Relaxed structures from a DFT study of Ta on Mo's site at the 1/2⟨111⟩ screw dislocation in Mo (Im-3m)

They can include metastable forms and reference structures, such as a clean host or a free molecule. Learned potentials proposed many of the starting structures, and made any amorphous part.

The defect in the dipole's cell (Mo692Ta), relaxed in PBEsol with the first 510 atoms held:
693
Lattice="26.8772 -24.396 1.3538 26.8772 24.396 -1.3538 0 0 8.1315" pbc="T T T"
Mo 27.551 21.079 -1.038
Mo 37.763 12.198 -0.619
Mo 14.741 12.197 -0.55
Mo 18.612 9.994 -0.378
Mo 18.611 14.401 -0.379
Mo 33.944 14.419 -0.445
Mo 18.619 5.584 -0.28
Mo 22.465 7.778 -0.258
Mo 30.125 7.75 -0.296
Mo 26.304 9.98 -0.275
Mo 22.466 12.197 -0.3
Mo 30.128 12.197 -0.337
Mo 26.304 14.414 -0.275
Mo 22.464 16.616 -0.258
Mo 30.125 16.645 -0.294
Mo 26.291 5.543 -0.197
Mo 26.291 18.851 -0.195
Mo 30.104 21.093 -0.162
Mo 18.591 1.157 -0.052
Mo 9.552 3.385 -0.087
Mo 22.445 3.35 -0.132
Mo 26.25 1.105 -0.048
Mo 26.25 23.29 -0.046
Mo 9.573 7.785 0.066
Mo 18.54 -3.298 0.217
Mo 14.756 -1.093 0.219
Mo 13.46 5.582 0.335
Mo 13.452 9.99 0.295
Mo 36.489 14.414 0.348
Mo 4.481 -1.073 0.375
Mo 50.574 -1.123 0.409
Mo 14.707 -5.544 0.492
Mo 8.275 1.167 0.533
Mo 17.328 7.789 0.514
Mo 17.321 12.197 0.467
Mo 32.672 12.197 0.495
Mo 32.671 16.646 0.538
Mo 37.745 -9.991 0.606
Mo 4.43 3.369 0.609
Mo 21.183 9.991 0.593
Mo 28.854 9.975 0.601
Mo 25.027 12.197 0.622
Mo 21.183 14.403 0.593
Mo 28.854 14.42 0.602
Mo 10.887 -7.77 0.749
Mo 13.476 1.164 0.683
Mo 17.332 3.379 0.684
Mo 28.844 5.531 0.683
Mo 21.181 5.573 0.682
Mo 25.023 7.767 0.661
Mo 25.022 16.627 0.661
Mo 21.18 18.821 0.681
Mo 28.843 18.864 0.685
Mo 10.882 -3.336 0.824
Mo 24.998 3.333 0.777
Mo 8.274 5.585 0.841
Mo 24.997 21.062 0.779
Mo 24.946 -1.106 0.948
Mo 21.143 1.14 0.86
Mo 7.066 -5.528 0.996
Mo 28.752 -3.35 1.032
Mo 17.288 -1.068 1.019
Mo 24.905 -18.852 1.096
Mo 24.905 -5.544 1.097
Mo 21.092 -3.304 1.065
Mo 12.16 3.405 1.129
Mo 12.16 7.783 1.13
Mo 32.578 -18.811 1.182
Mo 21.071 -16.646 1.194
Mo 28.732 -16.617 1.158
Mo 24.893 -14.415 1.175
Mo 21.069 -12.198 1.237
Mo 28.731 -12.198 1.2
Mo 24.893 -9.98 1.175
Mo 21.071 -7.75 1.196
Mo 28.732 -7.779 1.159
Mo 49.321 -3.351 1.222
Mo 7.031 -1.067 1.238
Mo 32.585 -14.402 1.279
Mo 17.252 -9.977 1.346
Mo 32.585 -9.994 1.279
Mo 17.254 -5.528 1.26
Mo 16.033 9.992 1.327
Mo 35.216 12.198 1.302
Mo 16.033 14.403 1.326
Mo 35.217 16.638 1.335
Mo 36.455 -12.198 1.45
Mo 13.438 -3.337 1.432
Mo 3.176 1.141 1.397
Mo 16.046 5.584 1.418
Mo 31.4 9.973 1.448
Mo 31.4 14.422 1.449
Mo 13.434 -12.198 1.52
Mo 13.433 -7.771 1.506
Mo 19.9 7.787 1.502
Mo 23.747 9.985 1.53
Mo 19.897 12.197 1.456
Mo 27.58 12.197 1.513
Mo 23.747 14.409 1.53
Mo 19.899 16.607 1.502
Mo 31.394 18.871 1.538
Mo 40.328 -9.991 1.648
Mo 10.846 1.166 1.581
Mo 6.988 3.379 1.576
Mo 19.891 3.368 1.649
Mo 23.737 5.558 1.61
Mo 27.576 7.757 1.552
Mo 27.576 16.637 1.553
Mo 23.736 18.836 1.611
Mo 16.045 1.166 1.726
Mo 27.551 3.316 1.671
Mo 27.551 21.079 1.672
Mo 27.5 -23.273 1.845
Mo 9.613 -5.544 1.763
Mo 27.5 -1.123 1.845
Mo 23.697 1.122 1.766
Mo 23.645 -21.079 1.938
Mo 23.645 -3.317 1.94
Mo 19.838 -1.074 1.882
Mo 10.861 5.582 1.923
Mo 27.46 -18.837 2
Mo 27.46 -5.559 2.001
Mo 5.78 -3.297 2.04
Mo 9.564 -1.092 2.039
Mo 23.621 -16.638 2.058
Mo 31.297 -16.608 2.109
Mo 27.449 -14.409 2.081
Mo 23.616 -12.198 2.098
Mo 27.449 -9.986 2.081
Mo 23.62 -7.758 2.059
Mo 31.297 -7.788 2.109
Mo 19.802 -5.525 2.075
Mo 15.989 -3.308 2.129
Mo 37.763 12.198 2.091
Mo 19.796 -14.423 2.162
Mo 31.3 -12.198 2.155
Mo 19.796 -9.974 2.163
Mo 1.927 -1.089 2.201
Mo 14.747 7.785 2.193
Mo 14.741 12.197 2.161
Mo 35.164 -14.403 2.285
Mo 15.981 -12.198 2.309
Mo 35.163 -9.993 2.284
Mo 15.98 -7.759 2.277
Mo 51.823 1.105 2.303
Mo 5.729 1.157 2.31
Mo 14.768 3.384 2.347
Mo 18.612 9.994 2.332
Mo 18.611 14.401 2.332
Mo 33.944 14.419 2.266
Mo 18.619 5.584 2.431
Mo 30.125 7.75 2.415
Mo 26.304 9.98 2.436
Mo 22.466 12.197 2.411
Mo 30.128 12.197 2.373
Mo 26.304 14.414 2.436
Mo 30.125 16.645 2.417
Mo 39.037 -12.198 2.483
Mo 12.16 -9.986 2.483
Mo 12.16 -5.555 2.483
Mo 12.159 -1.109 2.486
Mo 26.291 5.543 2.514
Mo 22.465 7.778 2.452
Mo 22.464 16.616 2.452
Mo 26.291 18.851 2.515
Mo 30.104 21.093 2.549
Mo 9.552 3.385 2.624
Mo 22.445 3.35 2.579
Mo 26.25 1.105 2.663
Mo 18.591 1.157 2.659
Mo 26.25 23.29 2.665
Mo 26.199 -21.062 2.832
Mo 8.331 -3.307 2.838
Mo 26.198 -3.333 2.834
Mo 22.392 -1.089 2.766
Mo 9.573 7.785 2.777
Mo 22.353 -18.865 2.926
Mo 30.016 -18.822 2.929
Mo 26.174 -16.628 2.949
Mo 26.174 -7.768 2.95
Mo 30.016 -5.574 2.929
Mo 22.352 -5.531 2.928
Mo 18.54 -3.298 2.928
Mo 14.756 -1.093 2.93
Mo 22.342 -14.42 3.009
Mo 30.013 -14.404 3.018
Mo 26.17 -12.198 2.989
Mo 22.342 -9.975 3.01
Mo 30.013 -9.992 3.018
Mo 13.46 5.582 3.046
Mo 13.452 9.99 3.005
Mo 33.869 -16.606 3.099
Mo 18.525 -12.198 3.116
Mo 33.875 -12.198 3.144
Mo 18.525 -7.75 3.074
Mo 4.481 -1.073 3.086
Mo 50.574 -1.123 3.12
Mo 36.489 14.414 3.059
Mo 14.707 -5.544 3.203
Mo 8.275 1.167 3.243
Mo 17.328 7.789 3.224
Mo 17.321 12.197 3.178
Mo 32.672 12.197 3.205
Mo 32.671 16.646 3.249
Mo 37.745 -14.406 3.317
Mo 14.708 -9.982 3.263
Mo 37.745 -9.991 3.316
Mo 4.43 3.369 3.32
Mo 21.183 9.991 3.303
Mo 28.854 9.975 3.312
Mo 25.027 12.197 3.332
Mo 21.183 14.403 3.303
Mo 28.854 14.42 3.313
Mo 13.476 1.164 3.394
Mo 17.332 3.379 3.394
Mo 28.844 5.531 3.393
Mo 21.181 5.573 3.393
Mo 25.023 7.767 3.371
Mo 25.022 16.627 3.372
Mo 21.18 18.821 3.392
Mo 28.844 18.864 3.396
Mo 10.887 -7.77 3.459
Mo 10.882 -3.336 3.535
Mo 24.998 3.333 3.488
Mo 24.997 21.062 3.489
Mo 21.143 1.14 3.571
Mo 8.274 5.585 3.552
Mo 28.753 -21.045 3.743
Mo 7.066 -5.528 3.707
Mo 28.752 -3.35 3.743
Mo 17.288 -1.068 3.73
Mo 24.946 -1.106 3.658
Mo 24.905 -18.852 3.806
Mo 24.905 -5.544 3.808
Mo 21.092 -3.304 3.775
Mo 12.16 3.405 3.839
Mo 12.16 7.783 3.84
Mo 32.578 -18.811 3.893
Mo 21.071 -16.646 3.905
Mo 28.732 -16.617 3.869
Mo 24.893 -14.415 3.885
Mo 21.069 -12.198 3.948
Mo 28.731 -12.198 3.911
Mo 24.893 -9.98 3.886
Mo 21.071 -7.75 3.906
Mo 28.732 -7.779 3.869
Mo 49.321 -3.351 3.932
Mo 7.031 -1.067 3.949
Mo 32.585 -14.402 3.989
Mo 32.585 -9.994 3.989
Mo 17.254 -5.528 3.97
Mo 16.033 9.992 4.037
Mo 35.216 12.198 4.013
Mo 16.033 14.403 4.036
Mo 35.217 16.638 4.045
Mo 17.253 -9.977 4.056
Mo 13.438 -3.337 4.143
Mo 3.176 1.141 4.108
Mo 16.046 5.584 4.129
Mo 13.434 -12.198 4.23
Mo 36.455 -12.198 4.161
Mo 13.433 -7.771 4.217
Mo 19.9 7.787 4.213
Mo 23.747 9.985 4.24
Mo 31.4 9.973 4.158
Mo 19.897 12.197 4.166
Mo 27.58 12.197 4.223
Mo 23.747 14.409 4.24
Mo 31.4 14.422 4.159
Mo 19.899 16.607 4.212
Mo 31.394 18.871 4.248
Mo 10.846 1.166 4.292
Mo 6.988 3.379 4.286
Mo 23.737 5.558 4.321
Mo 27.576 7.757 4.262
Mo 27.576 16.637 4.264
Mo 23.736 18.836 4.321
Mo 40.328 -9.991 4.359
Mo 16.045 1.166 4.437
Mo 27.551 3.316 4.381
Mo 19.891 3.368 4.359
Mo 27.551 21.079 4.383
Mo 9.613 -5.544 4.473
Mo 23.697 1.122 4.476
Mo 27.5 -23.273 4.556
Mo 23.645 -21.079 4.649
Mo 19.838 -1.074 4.593
Mo 27.5 -1.123 4.556
Mo 10.861 5.582 4.634
Mo 27.46 -18.837 4.71
Mo 27.46 -5.559 4.711
Mo 23.645 -3.317 4.651
Mo 9.564 -1.092 4.749
Mo 23.621 -16.638 4.768
Mo 31.297 -16.608 4.82
Mo 27.449 -14.409 4.792
Mo 23.616 -12.198 4.809
Mo 27.449 -9.986 4.792
Mo 23.62 -7.758 4.77
Mo 31.297 -7.788 4.819
Mo 19.802 -5.525 4.785
Mo 5.78 -3.298 4.751
Mo 15.989 -3.308 4.839
Mo 37.763 12.198 4.802
Mo 19.796 -14.423 4.873
Mo 31.3 -12.198 4.865
Mo 19.796 -9.974 4.874
Mo 1.927 -1.089 4.911
Mo 14.747 7.785 4.903
Mo 14.741 12.197 4.871
Mo 35.164 -14.403 4.996
Mo 15.981 -12.198 5.019
Mo 35.163 -9.993 4.995
Mo 15.98 -7.759 4.987
Mo 51.823 1.105 5.013
Mo 5.729 1.157 5.021
Mo 18.612 9.994 5.043
Mo 18.611 14.401 5.042
Mo 33.944 14.419 4.976
Mo 14.768 3.384 5.058
Mo 18.619 5.584 5.141
Mo 30.125 7.75 5.125
Mo 26.304 9.98 5.146
Mo 22.466 12.197 5.121
Mo 30.128 12.197 5.084
Mo 26.304 14.414 5.146
Mo 30.125 16.645 5.127
Mo 39.037 -12.198 5.193
Mo 12.16 -9.986 5.193
Mo 12.16 -5.555 5.193
Mo 12.159 -1.109 5.196
Mo 26.291 5.543 5.224
Mo 22.465 7.778 5.163
Mo 22.464 16.616 5.163
Mo 26.291 18.851 5.226
Mo 9.552 3.385 5.334
Mo 22.445 3.35 5.289
Mo 30.104 21.093 5.259
Mo 26.25 1.105 5.373
Mo 18.591 1.157 5.369
Mo 26.25 23.29 5.375
Mo 26.199 -21.062 5.543
Mo 8.331 -3.307 5.549
Mo 26.198 -3.333 5.544
Mo 22.392 -1.089 5.476
Mo 9.573 7.785 5.487
Mo 22.353 -18.865 5.636
Mo 30.016 -18.822 5.64
Mo 30.016 -5.574 5.639
Mo 22.352 -5.531 5.639
Mo 18.54 -3.298 5.638
Mo 14.756 -1.093 5.64
Mo 26.174 -16.628 5.66
Mo 22.342 -14.42 5.719
Mo 30.013 -14.404 5.729
Mo 26.17 -12.198 5.7
Mo 22.342 -9.975 5.72
Mo 30.013 -9.992 5.729
Mo 26.174 -7.768 5.661
Mo 13.452 9.99 5.716
Mo 33.869 -16.606 5.809
Mo 18.525 -12.198 5.827
Mo 18.525 -7.75 5.785
Mo 4.481 -1.073 5.796
Mo 50.574 -1.123 5.83
Mo 13.46 5.582 5.756
Mo 36.489 14.414 5.769
Mo 33.875 -12.198 5.854
Mo 14.707 -5.544 5.913
Mo 17.328 7.789 5.935
Mo 17.321 12.197 5.888
Mo 32.672 12.197 5.916
Mo 37.745 -14.406 6.027
Mo 14.708 -9.982 5.973
Mo 37.745 -9.991 6.027
Mo 8.275 1.167 5.954
Mo 4.43 3.369 6.03
Mo 21.183 9.991 6.014
Mo 28.854 9.975 6.022
Mo 25.027 12.197 6.043
Mo 21.183 14.403 6.014
Mo 28.854 14.42 6.024
Mo 32.671 16.646 5.96
Mo 13.476 1.164 6.105
Mo 17.332 3.379 6.105
Mo 28.844 5.531 6.104
Mo 21.181 5.573 6.103
Mo 25.023 7.767 6.082
Mo 25.022 16.627 6.083
Mo 21.18 18.821 6.103
Mo 28.844 18.864 6.107
Mo 10.887 -7.77 6.17
Mo 10.882 -3.336 6.245
Mo 24.998 3.333 6.198
Mo 24.997 21.062 6.2
Mo 21.143 1.14 6.281
Mo 8.274 5.585 6.262
Mo 7.066 -5.528 6.417
Mo 17.288 -1.068 6.44
Mo 24.946 -1.106 6.369
Mo 28.753 -21.045 6.454
Mo 24.905 -18.852 6.517
Mo 24.905 -5.544 6.518
Mo 28.752 -3.35 6.453
Mo 21.092 -3.304 6.486
Mo 32.578 -18.811 6.603
Mo 21.071 -16.646 6.615
Mo 28.732 -16.617 6.579
Mo 24.893 -14.415 6.596
Mo 28.731 -12.198 6.621
Mo 24.893 -9.98 6.596
Mo 21.071 -7.75 6.617
Mo 28.732 -7.779 6.58
Mo 49.321 -3.351 6.643
Mo 12.16 3.405 6.55
Mo 12.16 7.783 6.551
Mo 32.585 -14.402 6.7
Mo 21.069 -12.198 6.658
Mo 32.585 -9.994 6.7
Mo 17.254 -5.528 6.681
Mo 7.031 -1.067 6.659
Mo 16.033 9.992 6.748
Mo 35.216 12.198 6.724
Mo 16.033 14.403 6.747
Mo 17.253 -9.977 6.767
Mo 3.176 1.141 6.819
Mo 16.046 5.584 6.839
Mo 35.217 16.638 6.756
Mo 13.434 -12.198 6.941
Mo 36.455 -12.198 6.871
Mo 13.433 -7.771 6.927
Mo 13.438 -3.337 6.854
Mo 19.9 7.787 6.924
Mo 31.4 9.973 6.869
Mo 19.897 12.197 6.877
Mo 27.58 12.197 6.934
Mo 31.4 14.422 6.87
Mo 19.899 16.607 6.923
Mo 10.846 1.166 7.003
Mo 6.988 3.379 6.997
Mo 23.737 5.558 7.032
Mo 27.576 7.757 6.973
Mo 23.747 9.985 6.951
Mo 23.747 14.409 6.951
Mo 27.576 16.637 6.974
Mo 23.736 18.836 7.032
Mo 31.394 18.871 6.959
Mo 40.328 -9.991 7.069
Mo 16.045 1.166 7.148
Mo 27.551 3.316 7.092
Mo 19.891 3.368 7.07
Mo 9.613 -5.544 7.184
Mo 23.697 1.122 7.187
Mo 27.5 -23.273 7.266
Mo 19.838 -1.074 7.304
Mo 27.5 -1.123 7.266
Mo 10.861 5.582 7.345
Mo 23.645 -21.079 7.359
Mo 27.46 -18.837 7.421
Mo 27.46 -5.559 7.421
Mo 23.645 -3.317 7.361
Mo 23.621 -16.638 7.479
Mo 31.297 -16.608 7.53
Mo 27.449 -14.409 7.502
Mo 23.616 -12.198 7.519
Mo 27.449 -9.986 7.502
Mo 23.62 -7.758 7.48
Mo 31.297 -7.788 7.529
Mo 19.802 -5.525 7.496
Mo 5.78 -3.297 7.462
Mo 15.989 -3.308 7.55
Mo 9.564 -1.092 7.46
Mo 19.796 -14.423 7.583
Mo 31.3 -12.198 7.575
Mo 19.796 -9.974 7.584
Mo 1.927 -1.089 7.622
Mo 14.747 7.785 7.614
Mo 35.164 -14.403 7.705
Mo 15.981 -12.198 7.729
Mo 35.163 -9.993 7.705
Mo 15.98 -7.759 7.698
Mo 51.823 1.105 7.724
Mo 5.729 1.157 7.732
Mo 14.768 3.384 7.769
Mo 39.037 -12.198 7.903
Mo 12.16 -9.986 7.904
Mo 12.16 -5.555 7.904
Mo 12.159 -1.109 7.907
Mo 22.392 -1.089 8.187
Mo 26.199 -21.062 8.253
Mo 22.353 -18.865 8.346
Mo 30.016 -5.574 8.349
Mo 22.352 -5.531 8.349
Mo 8.33 -3.307 8.26
Mo 26.198 -3.333 8.254
Mo 30.016 -18.822 8.35
Mo 26.174 -16.628 8.37
Mo 22.342 -14.42 8.429
Mo 30.013 -14.404 8.439
Mo 26.17 -12.198 8.41
Mo 22.342 -9.975 8.43
Mo 30.013 -9.992 8.439
Mo 26.174 -7.768 8.371
Mo 33.869 -16.606 8.519
Mo 18.525 -12.198 8.537
Mo 18.525 -7.75 8.495
Mo 33.875 -12.198 8.564
Mo 37.745 -14.406 8.737
Mo 14.708 -9.982 8.684
Mo 28.753 -21.045 9.164
Mo 33.944 9.977 -0.445
Mo 30.103 3.304 -0.165
Mo 44.132 5.529 -0.095
Mo 40.326 3.346 0.072
Mo 33.861 -3.382 0.214
Mo 37.705 -1.181 0.194
Mo 40.31 7.771 0.153
Mo 46.768 -3.37 0.291
Mo 36.489 9.982 0.348
Mo 42.927 -1.173 0.366
Mo 36.488 5.55 0.403
Mo 46.717 1.073 0.525
Mo 32.671 7.751 0.536
Mo 37.737 -5.585 0.563
Mo 36.408 1.096 0.664
Mo 32.653 3.299 0.681
Mo 46.681 5.525 0.719
Mo 41.624 -7.787 0.834
Mo 28.803 1.088 0.845
Mo 42.874 3.312 0.775
Mo 42.857 7.758 0.923
Mo 41.65 -3.392 0.991
Mo 32.602 -1.158 0.951
Mo 45.496 -5.586 1.073
Ta 39.037 1.099 1.125
Mo 39.036 5.561 1.128
Mo 39.037 9.987 1.128
Mo 32.577 -5.585 1.179
Mo 17.254 -14.418 1.345
Mo 36.423 -3.391 1.259
Mo 45.471 -1.159 1.301
Mo 35.217 7.758 1.334
Mo 36.449 -7.786 1.418
Mo 49.271 1.088 1.41
Mo 35.2 3.312 1.479
Mo 31.393 5.525 1.535
Mo 41.666 1.095 1.587
Mo 45.42 3.298 1.572
Mo 40.337 -5.586 1.689
Mo 31.357 1.073 1.728
Mo 44.205 -7.791 1.866
Mo 35.146 -1.171 1.884
Mo 41.586 5.549 1.853
Mo 41.585 9.982 1.909
Mo 31.305 -3.369 1.962
Mo 44.212 -3.382 2.037
Mo 40.365 -1.185 2.048
Mo 37.763 7.772 2.104
Mo 35.15 -5.586 2.191
Mo 48.022 -1.142 2.214
Mo 37.749 3.347 2.182
Mo 33.942 5.53 2.35
Mo 33.943 9.978 2.265
Mo 44.17 1.066 2.372
Mo 47.971 3.303 2.419
Mo 39.037 -7.785 2.482
Mo 39.034 -3.413 2.483
Mo 30.103 3.304 2.546
Mo 33.903 1.066 2.59
Mo 44.132 5.529 2.616
Mo 42.925 -5.588 2.771
Mo 30.053 -1.141 2.75
Mo 40.315 3.341 2.789
Mo 33.862 -3.381 2.925
Mo 37.715 -1.158 2.901
Mo 40.311 7.772 2.863
Mo 46.768 -3.37 3.002
Mo 18.526 -16.645 3.073
Mo 33.869 -7.79 3.096
Mo 42.931 -1.174 3.085
Mo 36.492 5.543 3.114
Mo 36.489 9.983 3.058
Mo 46.719 1.073 3.238
Mo 32.671 7.751 3.247
Mo 37.737 -5.584 3.275
Mo 36.444 1.096 3.382
Mo 32.655 3.299 3.392
Mo 46.681 5.525 3.43
Mo 41.624 -7.787 3.546
Mo 42.869 3.311 3.488
Mo 28.804 1.088 3.555
Mo 42.858 7.76 3.634
Mo 41.649 -3.39 3.701
Mo 32.603 -1.158 3.662
Mo 45.496 -5.587 3.784
Mo 39.039 5.562 3.841
Mo 39.037 9.986 3.839
Mo 32.577 -5.586 3.889
Mo 39.031 1.11 3.874
Mo 36.429 -3.384 3.969
Mo 45.469 -1.158 4.011
Mo 35.216 7.762 4.044
Mo 17.253 -14.419 4.055
Mo 36.45 -7.786 4.128
Mo 49.27 1.088 4.12
Mo 35.204 3.309 4.19
Mo 31.393 5.525 4.246
Mo 41.636 1.092 4.291
Mo 45.419 3.297 4.282
Mo 40.336 -5.583 4.399
Mo 31.356 1.073 4.438
Mo 44.205 -7.792 4.577
Mo 35.149 -1.167 4.591
Mo 41.586 5.548 4.561
Mo 41.586 9.983 4.619
Mo 31.306 -3.369 4.672
Mo 44.212 -3.382 4.749
Mo 40.355 -1.172 4.75
Mo 37.763 7.772 4.812
Mo 35.15 -5.586 4.901
Mo 48.022 -1.142 4.925
Mo 37.756 3.344 4.888
Mo 33.944 9.977 4.976
Mo 44.167 1.068 5.086
Mo 47.971 3.303 5.13
Mo 33.943 5.529 5.059
Mo 39.037 -7.785 5.192
Mo 39.037 -3.408 5.194
Mo 33.907 1.068 5.298
Mo 30.103 3.304 5.256
Mo 44.131 5.529 5.327
Mo 42.924 -5.587 5.482
Mo 30.052 -1.141 5.46
Mo 40.318 3.344 5.498
Mo 33.862 -3.382 5.633
Mo 37.716 -1.167 5.623
Mo 40.311 7.772 5.575
Mo 46.768 -3.369 5.712
Mo 18.526 -16.646 5.783
Mo 33.868 -7.791 5.807
Mo 42.924 -1.168 5.79
Mo 36.488 5.548 5.826
Mo 36.489 9.983 5.769
Mo 46.718 1.072 5.946
Mo 37.737 -5.583 5.986
Mo 32.67 7.751 5.958
Mo 36.438 1.094 6.093
Mo 32.655 3.298 6.103
Mo 46.681 5.525 6.14
Mo 42.869 3.308 6.195
Mo 41.624 -7.786 6.256
Mo 28.804 1.088 6.266
Mo 42.858 7.761 6.344
Mo 41.645 -3.385 6.412
Mo 32.605 -1.157 6.372
Mo 45.496 -5.586 6.494
Mo 39.043 1.11 6.507
Mo 39.034 5.562 6.547
Mo 39.037 9.986 6.549
Mo 32.577 -5.586 6.6
Mo 36.425 -3.389 6.679
Mo 45.47 -1.158 6.722
Mo 17.253 -14.419 6.766
Mo 36.449 -7.786 6.838
Mo 49.27 1.088 6.831
Mo 35.216 7.76 6.754
Mo 35.205 3.312 6.897
Mo 41.63 1.095 7.002
Mo 45.419 3.298 6.993
Mo 31.393 5.525 6.956
Mo 40.337 -5.585 7.11
Mo 31.355 1.074 7.147
Mo 44.205 -7.791 7.287
Mo 35.143 -1.173 7.296
Mo 41.581 5.543 7.273
Mo 41.585 9.982 7.33
Mo 31.305 -3.369 7.382
Mo 44.211 -3.381 7.457
Mo 40.355 -1.162 7.472
Mo 37.763 7.773 7.525
Mo 35.148 -5.587 7.611
Mo 48.022 -1.142 7.635
Mo 37.759 3.342 7.597
Mo 44.171 1.065 7.793
Mo 47.971 3.303 7.84
Mo 33.941 5.529 7.771
Mo 39.037 -7.785 7.902
Mo 39.041 -3.413 7.904
Mo 33.904 1.067 8.012
Mo 42.924 -5.587 8.192
Mo 30.053 -1.141 8.171
Mo 18.526 -16.646 8.494
Mo 33.869 -7.791 8.517
